Relaxed structures from a DFT study of the aqueous equilibrium C5H8O2 ⇌ C5H7O2⁻ + H⁺; ligand, in any protonation state: acetylacetonate

They can include metastable forms and fragments. Learned potentials proposed many of the starting structures.

A dissolved species (5 C, 8 H and 2 O atoms, singlet), relaxed in B3LYP-D4 in a continuum of water:
15
pbc="F F F"
C -1.401 1.309 1.678
C -0.924 0.706 0.402
O -1.67 0.983 -0.66
C 0.201 -0.086 0.291
C 0.6 -0.63 -0.975
C 1.841 -1.472 -1.071
O -0.07 -0.403 -2.022
H -2.426 0.963 1.891
H -1.443 2.406 1.574
H -0.743 1.045 2.515
H 0.791 -0.297 1.181
H 1.613 -2.404 -1.613
H 2.595 -0.926 -1.664
H 2.264 -1.707 -0.086
H -1.229 0.512 -1.442

A dissolved species (5 C, 8 H and 2 O atoms, singlet), relaxed in B3LYP-D4 in a continuum of water:
15
pbc="F F F"
C -1.419 1.315 1.639
C -0.948 0.677 0.377
O -1.742 0.869 -0.672
C 0.21 -0.059 0.267
C 0.606 -0.645 -0.986
C 1.886 -1.431 -1.042
O -0.097 -0.504 -2.022
H -0.725 1.124 2.466
H -2.418 0.927 1.9
H -1.522 2.402 1.488
H 0.837 -0.198 1.147
H 1.866 -2.235 -0.289
H 2.04 -1.858 -2.042
H 2.733 -0.773 -0.785
H -1.306 0.389 -1.447

A dissolved species (5 C, 8 H and 2 O atoms, singlet), relaxed in B3LYP-D4 in a continuum of water:
15
pbc="F F F"
C -0.105 1.266 -2.014
C -0.423 0.897 -0.595
O -0.674 1.733 0.262
C -0.425 -0.591 -0.275
C -0.452 -0.869 1.215
C 0.861 -0.819 1.939
O -1.506 -1.119 1.783
H -0.329 2.323 -2.206
H 0.97 1.078 -2.184
H -0.656 0.617 -2.712
H -1.322 -1.017 -0.754
H 1.483 -1.66 1.586
H 1.402 0.104 1.677
H 0.719 -0.89 3.025
H 0.457 -1.053 -0.748

A dissolved species (5 C, 8 H and 2 O atoms, singlet), relaxed in B3LYP-D4 in a continuum of water:
15
pbc="F F F"
C 0.27 -2.156 0.58
C -0.508 -1.13 -0.187
O -1.728 -1.144 -0.261
C 0.298 -0.033 -0.881
C 0.542 1.125 0.085
C -0.517 2.184 0.15
O 1.554 1.16 0.769
H -0.397 -2.815 1.151
H 0.866 -2.749 -0.135
H 0.99 -1.655 1.247
H -0.276 0.322 -1.747
H -0.541 2.714 -0.818
H -1.507 1.716 0.275
H -0.318 2.895 0.962
H 1.273 -0.432 -1.193

A dissolved species (5 C, 8 H and 2 O atoms, singlet), relaxed in B3LYP-D4 in a continuum of water:
15
pbc="F F F"
C 0.254 -0.644 -1.918
C 1.132 -0.004 -0.886
O 2.328 -0.239 -0.797
C 0.467 0.968 0.087
C 0.146 0.252 1.399
C -1.262 -0.226 1.59
O 1.022 0.08 2.233
H -0.143 0.142 -2.582
H -0.617 -1.104 -1.422
H 0.806 -1.392 -2.502
H 1.181 1.774 0.306
H -1.567 -0.826 0.717
H -1.363 -0.807 2.515
H -1.931 0.651 1.616
H -0.452 1.375 -0.355

A dissolved species with 12 outer waters (5 C, 32 H and 14 O atoms, singlet), relaxed in B3LYP-D4 in a continuum of water:
51
pbc="F F F"
C 2.95 0.738 -0.003
C 2.426 -0.652 0.184
O 2.506 -1.247 1.251
C 1.754 -1.284 -1.026
C 1.021 -2.563 -0.688
C 1.634 -3.858 -1.097
O -0.044 -2.502 -0.076
H 3.621 1.016 0.819
H 3.453 0.841 -0.976
H 2.085 1.421 -0.014
H 1.037 -0.553 -1.434
H 1.764 -3.863 -2.192
H 2.649 -3.917 -0.666
H 1.028 -4.715 -0.776
H 2.53 -1.445 -1.79
O -3.557 -0.543 1.553
H -3.62 -1.509 1.742
H -2.592 -0.369 1.434
O -3.29 2.355 -1.604
H -3.795 1.535 -1.368
H -3.374 2.435 -2.566
O -0.891 -0.086 1.034
H -0.585 -0.934 0.642
H -0.269 0.103 1.781
O 1.709 3.034 2.667
H 1.386 3.371 1.789
H 2.675 3.066 2.606
O 2.675 3.933 -1.725
H 2.655 4.711 -2.301
H 2.167 3.237 -2.213
O -4.64 0.105 -0.835
H -4.467 -0.633 -1.439
H -4.252 -0.179 0.038
O 0.903 0.44 3.043
H 1.627 -0.114 2.703
H 1.213 1.371 2.905
O 0.742 3.956 0.307
H 0.167 3.246 -0.069
H 1.462 4.048 -0.358
O 1.108 1.99 -2.867
H 0.453 1.853 -2.136
H 1.569 1.143 -2.958
O -0.695 1.898 -0.825
H -1.623 2.072 -1.117
H -0.752 1.157 -0.171
O -3.752 -3.266 2.045
H -3.614 -3.46 2.985
H -3.021 -3.743 1.577
O -1.765 -4.546 0.639
H -1.081 -3.886 0.381
H -1.291 -5.208 1.166

A dissolved species with 12 outer waters (5 C, 32 H and 14 O atoms, singlet), relaxed in B3LYP-D4 in a continuum of water:
51
pbc="F F F"
C 1.264 2.159 -3.351
C 1.39 1.391 -2.076
O 0.696 1.634 -1.094
C 2.426 0.284 -2.033
C 2.105 -0.759 -0.98
C 2.951 -0.819 0.246
O 1.153 -1.514 -1.164
H 0.629 3.044 -3.218
H 2.263 2.441 -3.723
H 0.821 1.489 -4.108
H 2.482 -0.199 -3.02
H 3.995 -1.009 -0.054
H 2.944 0.172 0.73
H 2.602 -1.591 0.942
H 3.4 0.767 -1.846
O -1.922 2.54 1.751
H -2.039 2.536 0.765
H -2.218 3.411 2.055
O -2.966 -0.191 -1.392
H -2.941 -0.747 -0.563
H -3.866 -0.279 -1.743
O -2.611 3.916 -3.154
H -2.409 3.334 -2.383
H -2.567 3.327 -3.922
O 0.18 -0.808 2.897
H 0.452 0.037 2.456
H 0.005 -1.439 2.158
O 1.369 -4.418 2.372
H 1.767 -3.713 2.942
H 2.11 -4.78 1.863
O -2.82 -1.663 0.85
H -1.945 -2.11 0.87
H -2.782 -1.026 1.604
O -0.235 -2.716 0.914
H 0.311 -3.404 1.366
H 0.318 -2.378 0.175
O -2.491 0.096 2.974
H -2.376 0.987 2.574
H -1.569 -0.224 3.102
O -0.885 -1.01 -3.098
H -0.152 -1.193 -2.477
H -1.63 -0.734 -2.521
O 2.217 -2.303 3.926
H 1.532 -1.668 3.592
H 3.065 -1.937 3.634
O -1.996 2.326 -0.966
H -1.032 2.185 -1.085
H -2.394 1.433 -1.121
O 0.723 1.604 1.738
H -0.163 2.024 1.823
H 0.837 1.496 0.773

A dissolved species with 12 outer waters (5 C, 32 H and 14 O atoms, singlet), relaxed in B3LYP-D4 in a continuum of water:
51
pbc="F F F"
C 1.722 1.115 -3.015
C 2.037 0.134 -1.929
O 2.459 0.489 -0.833
C 1.791 -1.327 -2.253
C 1.763 -2.219 -1.032
C 3.059 -2.749 -0.515
O 0.688 -2.488 -0.5
H 2.212 2.079 -2.828
H 1.994 0.714 -4.002
H 0.628 1.26 -3.014
H 0.844 -1.409 -2.808
H 3.456 -3.462 -1.258
H 3.794 -1.931 -0.443
H 2.931 -3.249 0.453
H 2.603 -1.629 -2.937
O -2.813 0.824 2.607
H -2.748 1.48 3.317
H -2.12 1.069 1.938
O -0.953 1.178 0.698
H -1.163 0.483 0.022
H -0.76 2.012 0.202
O 0.437 -2.293 2.321
H 0.796 -1.377 2.249
H 0.507 -2.616 1.401
O 2.428 3.213 -0.083
H 2.524 2.289 -0.4
H 2.463 3.132 0.898
O -2.276 -1.938 2.795
H -2.408 -0.968 2.862
H -1.308 -2.057 2.637
O -1.521 -0.867 -1.009
H -0.77 -1.488 -0.876
H -2.298 -1.297 -0.563
O -3.6 -1.981 0.355
H -3.13 -2.084 1.218
H -4.196 -1.213 0.515
O 1.341 0.283 1.811
H 0.485 0.629 1.438
H 1.886 0.15 1.013
O -0.233 3.449 -0.649
H 0.739 3.45 -0.445
H -0.577 4.264 -0.256
O 2.33 2.711 2.663
H 3.186 2.598 3.101
H 2.014 1.794 2.47
O -1.784 -0.354 -3.697
H -2.242 -1.116 -4.082
H -1.717 -0.565 -2.734
O -5.056 0.3 1.099
H -4.307 0.6 1.668
H -5.138 0.979 0.412

A dissolved species with 12 outer waters (5 C, 32 H and 14 O atoms, singlet), relaxed in B3LYP-D4 in a continuum of water:
51
pbc="F F F"
C 2.722 2.752 3.358
C 2.089 1.425 3.128
O 0.767 1.406 3.275
C 2.777 0.282 2.78
C 2.091 -0.955 2.547
C 2.862 -2.186 2.171
O 0.834 -1.03 2.672
H 3.81 2.704 3.225
H 2.489 3.102 4.377
H 2.296 3.487 2.656
H 3.858 0.327 2.667
H 3.893 -1.954 1.874
H 2.886 -2.861 3.043
H 2.343 -2.716 1.359
H 0.473 0.455 3.081
O -0.704 -2.648 1.027
H -0.134 -2.168 1.668
H -1.352 -1.966 0.737
O -4.677 2.131 -0.812
H -4.428 2.991 -1.184
H -4.167 2.059 0.03
O -2.316 -0.584 0.175
H -2.843 -0.531 -0.66
H -2.697 0.11 0.757
O -0.225 1.015 -0.72
H -0.876 0.365 -0.361
H 0.656 0.563 -0.692
O -0.507 -2.138 -3.442
H -0.709 -1.176 -3.444
H 0.115 -2.278 -4.19
O 0.973 -2.693 -1.179
H 0.349 -2.728 -0.413
H 0.411 -2.516 -1.972
O -3.198 1.708 1.485
H -2.328 2.189 1.49
H -3.584 1.833 2.365
O -3.686 -0.085 -2.177
H -2.881 0.204 -2.66
H -4.063 0.74 -1.792
O -0.737 2.845 1.27
H -0.463 2.257 0.523
H -0.226 2.505 2.029
O 2.174 -0.308 -0.744
H 1.802 -1.213 -0.929
H 2.67 -0.071 -1.542
O -1.179 0.562 -3.23
H -0.759 0.844 -2.376
H -0.953 1.242 -3.882
O 1.31 -2.668 -5.502
H 2.092 -2.093 -5.47
H 0.953 -2.539 -6.395

A dissolved species with 12 outer waters (5 C, 32 H and 14 O atoms, singlet), relaxed in B3LYP-D4 in a continuum of water:
51
pbc="F F F"
C 0.217 1.557 5.281
C 0.472 0.894 3.974
O -0.224 1.376 2.957
C 1.364 -0.149 3.793
C 1.568 -0.734 2.509
C 2.565 -1.836 2.316
O 0.911 -0.324 1.499
H 0.823 1.113 6.08
H -0.852 1.47 5.534
H 0.445 2.633 5.198
H 1.926 -0.518 4.649
H 3.005 -2.17 3.264
H 2.077 -2.682 1.807
H 3.366 -1.475 1.649
H 0.047 0.842 2.142
O 0.929 -3.233 -1.947
H 1.278 -2.367 -1.606
H 1.323 -3.909 -1.375
O 4.422 -0.232 -1.023
H 3.449 -0.404 -1.046
H 4.506 0.641 -0.612
O -0.18 1.578 -4.979
H -0.266 2.534 -5.112
H 0.005 1.466 -4.012
O -2.307 -0.226 -2.305
H -2.501 -0.153 -3.27
H -2.13 -1.176 -2.113
O -1.679 -2.759 -1.407
H -2.229 -3.537 -1.583
H -0.746 -3.024 -1.631
O -1.654 -1.591 1.123
H -1.648 -2.067 0.261
H -0.757 -1.217 1.213
O 0.13 1.015 -2.318
H 0.112 1.785 -1.695
H -0.758 0.583 -2.237
O -2.003 2.835 1.109
H -2.45 2.009 0.785
H -1.582 2.568 1.944
O 1.728 -0.803 -1.061
H 1.186 -0.14 -1.562
H 1.438 -0.694 -0.123
O -2.611 0.279 -5.002
H -1.745 0.751 -5.088
H -2.541 -0.486 -5.593
O -3.184 0.547 0.22
H -2.68 -0.19 0.642
H -2.997 0.413 -0.736
O 0.14 3.127 -0.566
H 0.923 3.047 0
H -0.63 3.037 0.054

A dissolved species with 12 outer waters (5 C, 32 H and 14 O atoms, singlet), relaxed in B3LYP-D4 in a continuum of water:
51
pbc="F F F"
C -0.076 2.929 4.532
C 0.031 1.657 3.767
O -1.087 1.278 3.157
C 1.186 0.91 3.655
C 1.22 -0.289 2.874
C 2.504 -1.045 2.699
O 0.173 -0.718 2.304
H 0.875 3.187 5.014
H -0.865 2.836 5.296
H -0.376 3.742 3.85
H 2.09 1.254 4.155
H 2.348 -2.103 2.965
H 2.785 -1.016 1.633
H 3.32 -0.625 3.3
H -0.874 0.404 2.69
O 0.075 -2.958 0.718
H 0.175 -2.193 1.333
H 0.127 -2.536 -0.172
O 2.453 0.066 -1.545
H 3.317 -0.372 -1.5
H 2.367 0.405 -2.476
O 0.138 -1.476 -1.625
H -0.55 -0.837 -1.307
H 0.99 -0.991 -1.527
O -0.667 -2.512 -6.236
H -0.528 -1.837 -5.528
H 0.042 -2.346 -6.875
O 1.971 0.891 -4.087
H 1.741 1.831 -4.141
H 1.117 0.406 -4.222
O -0.299 -0.644 -4.24
H -1.107 -0.099 -4.074
H -0.132 -1.072 -3.365
O -1.804 0.292 -0.862
H -1.404 1.087 -0.428
H -2.407 -0.102 -0.183
O -3.423 -0.836 1.048
H -3.203 -0.451 1.91
H -3.14 -1.784 1.108
O -2.579 -3.431 1.018
H -1.594 -3.324 0.925
H -2.705 -3.921 1.845
O -0.719 2.474 0.388
H 0.26 2.326 0.386
H -0.994 2.305 1.305
O -2.543 0.753 -3.445
H -2.35 0.642 -2.479
H -2.532 1.71 -3.597
O 1.979 2.009 0.328
H 2.486 2.794 0.072
H 2.191 1.33 -0.359

A dissolved species (5 C, 7 H and 2 O atoms, charge -1, singlet), relaxed in B3LYP-D4 in a continuum of water:
14
pbc="F F F"
C -1.432 -1.211 1.497
C -0.302 -0.674 0.629
O 0.789 -1.325 0.649
C -0.566 0.494 -0.122
C 0.303 1.188 -1.006
C 1.722 0.715 -1.253
O -0.084 2.231 -1.619
H -1.67 -2.242 1.184
H -2.345 -0.604 1.446
H -1.094 -1.265 2.545
H -1.563 0.929 -0.019
H 2.3 0.705 -0.316
H 1.73 -0.319 -1.634
H 2.213 1.378 -1.979

A dissolved species (5 C, 7 H and 2 O atoms, charge -1, singlet), relaxed in B3LYP-D4 in a continuum of water:
14
pbc="F F F"
C -0.267 -1.378 0.957
C -0.265 -1.361 -0.562
O -0.48 -2.472 -1.146
C -0.04 -0.187 -1.322
C 0.218 1.15 -0.932
C 0.313 1.587 0.52
O 0.385 2.054 -1.813
H 0.697 -1.04 1.365
H -0.46 -2.402 1.306
H -1.042 -0.712 1.365
H -0.074 -0.341 -2.407
H 0.518 2.666 0.559
H -0.621 1.383 1.064
H 1.118 1.054 1.047

A dissolved species with 12 outer waters (5 C, 31 H and 14 O atoms, charge -1, singlet), relaxed in B3LYP-D4 in a continuum of water:
50
pbc="F F F"
C -2.718 -1.841 0.586
C -1.623 -0.975 0.002
O -0.444 -1.161 0.463
C -1.981 -0.047 -0.995
C -1.149 0.843 -1.708
C 0.338 0.938 -1.493
O -1.663 1.634 -2.576
H -2.476 -2.901 0.401
H -3.708 -1.619 0.167
H -2.746 -1.706 1.679
H -3.039 -0.009 -1.262
H 0.54 1.368 -0.5
H 0.814 -0.05 -1.512
H 0.784 1.585 -2.258
O 1.009 3.021 1.816
H 1.594 3.47 1.188
H 0.092 3.207 1.49
O 1.456 0.311 1.803
H 0.72 -0.101 1.294
H 1.284 1.283 1.798
O -4.34 1.996 -2.856
H -3.369 1.816 -2.756
H -4.434 2.332 -3.759
O 1.543 -2.548 -0.918
H 0.8 -2.07 -0.486
H 1.726 -3.307 -0.323
O 3.869 -2.715 2.278
H 3.204 -2.356 2.913
H 3.854 -2.052 1.547
O 3.456 -0.837 0.242
H 2.859 -1.425 -0.277
H 2.825 -0.311 0.786
O -1.553 3.446 0.967
H -1.559 3.776 0.034
H -1.985 4.144 1.483
O 1.766 -1.62 3.773
H 1.092 -2.221 3.374
H 1.694 -0.818 3.206
O -1.461 4.229 -1.668
H -2.258 4.698 -1.958
H -1.527 3.338 -2.083
O 2.159 -4.443 1.056
H 2.465 -5.36 1.005
H 2.872 -3.93 1.521
O -0.024 -3.17 2.304
H -0.227 -2.466 1.638
H 0.651 -3.732 1.869
O -0.34 2.597 -4.781
H -0.765 2.256 -3.957
H -0.074 3.501 -4.558

A dissolved species with 12 outer waters (5 C, 31 H and 14 O atoms, charge -1, singlet), relaxed in B3LYP-D4 in a continuum of water:
50
pbc="F F F"
C -1.015 -2.452 1.498
C -0.139 -1.837 0.431
O 1.132 -1.976 0.583
C -0.753 -1.156 -0.628
C -0.136 -0.497 -1.724
C 1.358 -0.468 -1.922
O -0.856 0.102 -2.586
H -0.789 -3.527 1.583
H -2.086 -2.321 1.298
H -0.771 -1.996 2.472
H -1.844 -1.112 -0.615
H 1.846 0.039 -1.077
H 1.767 -1.488 -1.957
H 1.6 0.06 -2.853
O -0.027 2.471 -3.682
H 0.656 2.775 -3.036
H -0.271 1.569 -3.36
O -1.886 1.908 0.842
H -2.318 1.773 -0.039
H -2.331 2.679 1.225
O 2.247 0.342 1.609
H 1.882 -0.49 1.231
H 2.002 0.324 2.564
O -2.32 3.774 -3.027
H -2.825 3.936 -3.838
H -1.467 3.36 -3.329
O 1.817 3.265 -1.791
H 2.638 2.766 -1.916
H 1.451 2.942 -0.924
O 1.492 0.395 4.283
H 1.308 -0.54 4.552
H 2.231 0.675 4.843
O 0.825 2.458 0.587
H -0.133 2.238 0.652
H 1.309 1.674 0.947
O 2.095 -3.349 2.669
H 3.047 -3.171 2.651
H 1.722 -2.838 1.894
O -2.973 1.474 -1.635
H -2.262 0.884 -2.001
H -2.857 2.322 -2.127
O 2.36 -3.94 -0.931
H 3.269 -3.642 -1.084
H 1.943 -3.204 -0.426
O -5.466 0.351 -1.861
H -4.565 0.757 -1.819
H -5.598 0.146 -2.799
O 0.935 -2.22 4.847
H 1.382 -2.676 4.086
H 1.374 -2.56 5.641

A dissolved species with 12 outer waters (5 C, 31 H and 14 O atoms, charge -1, singlet), relaxed in B3LYP-D4 in a continuum of water:
50
pbc="F F F"
C -0.834 -3.678 2.233
C 0.168 -3.287 1.167
O 1.164 -4.065 0.997
C -0.064 -2.095 0.448
C 0.681 -1.575 -0.629
C 1.882 -2.275 -1.214
O 0.339 -0.457 -1.159
H -1.25 -4.671 1.991
H -1.657 -2.958 2.329
H -0.318 -3.774 3.202
H -0.933 -1.506 0.746
H 2.73 -2.214 -0.514
H 1.683 -3.344 -1.374
H 2.168 -1.797 -2.16
O 2.227 2.586 1.212
H 1.309 2.28 0.987
H 2.134 3.526 1.427
O -0.228 1.621 0.548
H -0.011 0.826 0.002
H -0.675 2.208 -0.106
O 3.631 -3.199 1.846
H 2.751 -3.49 1.509
H 3.75 -3.696 2.669
O -3.828 4.277 -0.829
H -3.531 5.165 -0.58
H -3.011 3.806 -1.137
O -4.566 2.728 1.316
H -4.442 3.247 2.125
H -4.312 3.339 0.579
O 3.752 2.114 -1.009
H 4.102 2.961 -1.324
H 3.223 2.339 -0.202
O 0.222 3.126 -3.481
H 0.727 3.947 -3.377
H 0.856 2.398 -3.23
O 1.457 -6.334 2.424
H 1.303 -5.49 1.92
H 0.97 -6.214 3.253
O -2.82 0.572 1.196
H -3.427 1.346 1.266
H -1.92 0.96 1.157
O -2.366 0.096 -1.545
H -2.677 0.175 -0.614
H -1.424 -0.173 -1.441
O 1.861 1.092 -2.778
H 2.551 1.451 -2.172
H 1.333 0.468 -2.215
O -1.673 2.796 -1.53
H -1.025 2.973 -2.258
H -1.983 1.869 -1.672
